Relaxed structures: Pm-3m MgAu(110) on P63/mmc Ru(0001)

5 cells of MgAu(110) on 12 of Ru(0001), with [1-12] along [11-20]; the film is strained by +1.6% and −0.4% in the plane and −0.4% along its normal. The learned potential PET-MAD placed the film on the substrate, for up to three pairs of terminations. DFT then relaxed up to 6 Å on each side of the interface, with the rest of the substrate held and the rest of the film rigid, and the same atoms of each slab alone.

The interface (25 Au, 25 Mg and 72 Ru atoms), relaxed in r2SCAN+rVV10:
122
Lattice="-8.0975 0 0 2.6992 -9.3502 0 0 0 35.84" pbc="T T F"
Ru -5.397 -7.793 6.856
Ru -2.698 -7.793 6.856
Ru 0.001 -7.793 6.856
Ru -4.048 -5.455 6.856
Ru -1.349 -5.455 6.856
Ru 1.35 -5.455 6.856
Ru -5.397 -3.118 6.856
Ru -2.698 -3.118 6.856
Ru 0.001 -3.118 6.856
Ru -6.747 -0.78 6.856
Ru -4.048 -0.78 6.856
Ru -1.349 -0.78 6.856
Ru -4.049 -8.571 8.909
Ru -1.349 -8.571 8.909
Ru 1.35 -8.571 8.909
Ru -5.398 -6.233 8.909
Ru -2.699 -6.233 8.909
Ru 0 -6.233 8.909
Ru -6.748 -3.896 8.909
Ru -4.049 -3.896 8.909
Ru -1.349 -3.896 8.909
Ru -5.398 -1.558 8.909
Ru -2.699 -1.558 8.909
Ru 0 -1.558 8.909
Ru -5.399 -7.793 11.06
Ru -2.7 -7.793 11.06
Ru -0.001 -7.793 11.06
Ru -4.049 -5.455 11.06
Ru -1.35 -5.455 11.06
Ru 1.349 -5.455 11.06
Ru -5.399 -3.118 11.06
Ru -2.7 -3.118 11.06
Ru -0.001 -3.118 11.06
Ru -6.749 -0.78 11.06
Ru -4.049 -0.78 11.06
Ru -1.35 -0.78 11.06
Ru -4.046 -8.58 13.226
Ru -1.346 -8.578 13.224
Ru 1.356 -8.579 13.225
Ru -5.399 -6.238 13.226
Ru -2.705 -6.241 13.224
Ru -0.006 -6.24 13.22
Ru -6.743 -3.904 13.222
Ru -4.046 -3.901 13.227
Ru -1.346 -3.905 13.223
Ru -5.405 -1.564 13.222
Ru -2.699 -1.563 13.227
Ru -0.005 -1.568 13.224
Ru -5.386 -7.791 15.339
Ru -2.702 -7.803 15.347
Ru 0.019 -7.794 15.336
Ru -1.381 -5.464 15.333
Ru 1.343 -5.463 15.34
Ru -5.397 -3.117 15.341
Ru -2.683 -3.118 15.349
Ru 0.004 -3.133 15.337
Ru -6.769 -0.788 15.343
Ru -4.067 -0.79 15.333
Ru -4.059 -5.456 15.355
Ru -1.352 -0.775 15.357
Ru -4.024 -8.578 17.417
Ru -1.279 -8.595 17.365
Ru 1.389 -8.562 17.405
Ru -2.75 -6.262 17.41
Ru -5.424 -6.238 17.416
Ru -0.057 -6.234 17.363
Ru -6.707 -3.927 17.379
Ru -4.02 -3.852 17.394
Ru -1.312 -3.931 17.41
Ru -5.434 -1.556 17.386
Ru -0.047 -1.617 17.399
Ru -2.73 -1.533 17.407
Au 0.427 -9.338 19.805
Mg -2.141 -8.316 19.84
Au -4.691 -7.388 19.828
Mg 0.815 -6.53 19.833
Au -1.758 -5.521 19.804
Mg -4.791 -4.68 19.817
Mg -2.036 -2.754 19.807
Mg -7.36 -0.762 19.81
Au 0.572 -3.467 19.862
Au -4.617 -1.976 19.873
Au -3.411 -9.232 22.142
Mg 1.993 -8.371 22.089
Au -0.672 -7.4 22.075
Mg -3.329 -6.432 22.094
Au -6.031 -5.579 22.141
Au -3.381 -3.651 22.107
Mg -6.08 -2.726 22.123
Au -0.681 -1.795 22.092
Mg -0.638 -4.594 22.151
Mg -3.409 -0.856 22.159
Au 0.675 -9.271 24.418
Mg -2.024 -8.336 24.418
Au -4.724 -7.401 24.418
Mg 0.675 -6.466 24.418
Au -2.024 -5.531 24.418
Mg -4.724 -4.596 24.418
Au 0.675 -3.661 24.418
Mg -2.024 -2.726 24.418
Au -4.724 -1.791 24.418
Mg -7.423 -0.856 24.418
Au -3.375 -9.273 26.7
Mg 2.026 -8.335 26.698
Au -0.676 -7.403 26.7
Mg -3.373 -6.465 26.698
Au -6.074 -5.532 26.7
Mg -0.674 -4.595 26.698
Au -3.375 -3.663 26.7
Mg -6.072 -2.725 26.698
Au -0.676 -1.792 26.7
Mg -3.373 -0.855 26.698
Au 0.68 -9.274 28.881
Au -4.719 -7.404 28.881
Au -2.02 -5.534 28.881
Au 0.68 -3.664 28.881
Au -4.719 -1.794 28.881
Mg -2.022 -8.338 29.041
Mg 0.678 -6.468 29.041
Mg -4.721 -4.598 29.041
Mg -2.022 -2.728 29.041
Mg -7.42 -0.858 29.041

The strained slab of Pm-3m MgAu(110) alone (25 Au and 25 Mg atoms), relaxed in r2SCAN+rVV10:
50
Lattice="-8.0975 0 0 2.6992 -9.3502 0 0 0 22.4" pbc="T T F"
Mg -2.031 -8.336 6.532
Mg 0.668 -6.466 6.532
Mg -4.73 -4.596 6.532
Mg -2.031 -2.726 6.532
Mg -7.429 -0.856 6.532
Au 0.669 -9.271 6.701
Au -4.73 -7.402 6.701
Au -2.03 -5.531 6.701
Au 0.669 -3.661 6.701
Au -4.729 -1.791 6.701
Au -3.381 -9.27 8.901
Mg 2.017 -8.335 8.918
Au -0.682 -7.4 8.901
Mg -3.381 -6.465 8.918
Au -6.08 -5.53 8.901
Mg -0.682 -4.595 8.918
Au -3.381 -3.66 8.901
Mg -6.08 -2.725 8.918
Au -0.682 -1.79 8.901
Mg -3.381 -0.855 8.918
Au 0.666 -9.269 11.201
Mg -2.033 -8.334 11.201
Au -4.732 -7.399 11.201
Mg 0.666 -6.464 11.201
Au -2.033 -5.529 11.201
Mg -4.732 -4.594 11.201
Au 0.666 -3.659 11.201
Mg -2.033 -2.724 11.201
Au -4.732 -1.789 11.201
Mg -7.431 -0.854 11.201
Au -3.384 -9.27 13.482
Mg 2.017 -8.333 13.48
Au -0.684 -7.4 13.482
Mg -3.381 -6.463 13.48
Au -6.083 -5.53 13.482
Mg -0.682 -4.593 13.48
Au -3.384 -3.66 13.482
Mg -6.08 -2.723 13.48
Au -0.685 -1.79 13.482
Mg -3.381 -0.853 13.48
Au 0.671 -9.272 15.663
Au -4.727 -7.402 15.663
Au -2.028 -5.532 15.663
Au 0.671 -3.662 15.663
Au -4.727 -1.792 15.663
Mg -2.03 -8.336 15.823
Mg 0.669 -6.466 15.823
Mg -4.729 -4.596 15.823
Mg -2.03 -2.726 15.823
Mg -7.428 -0.856 15.823
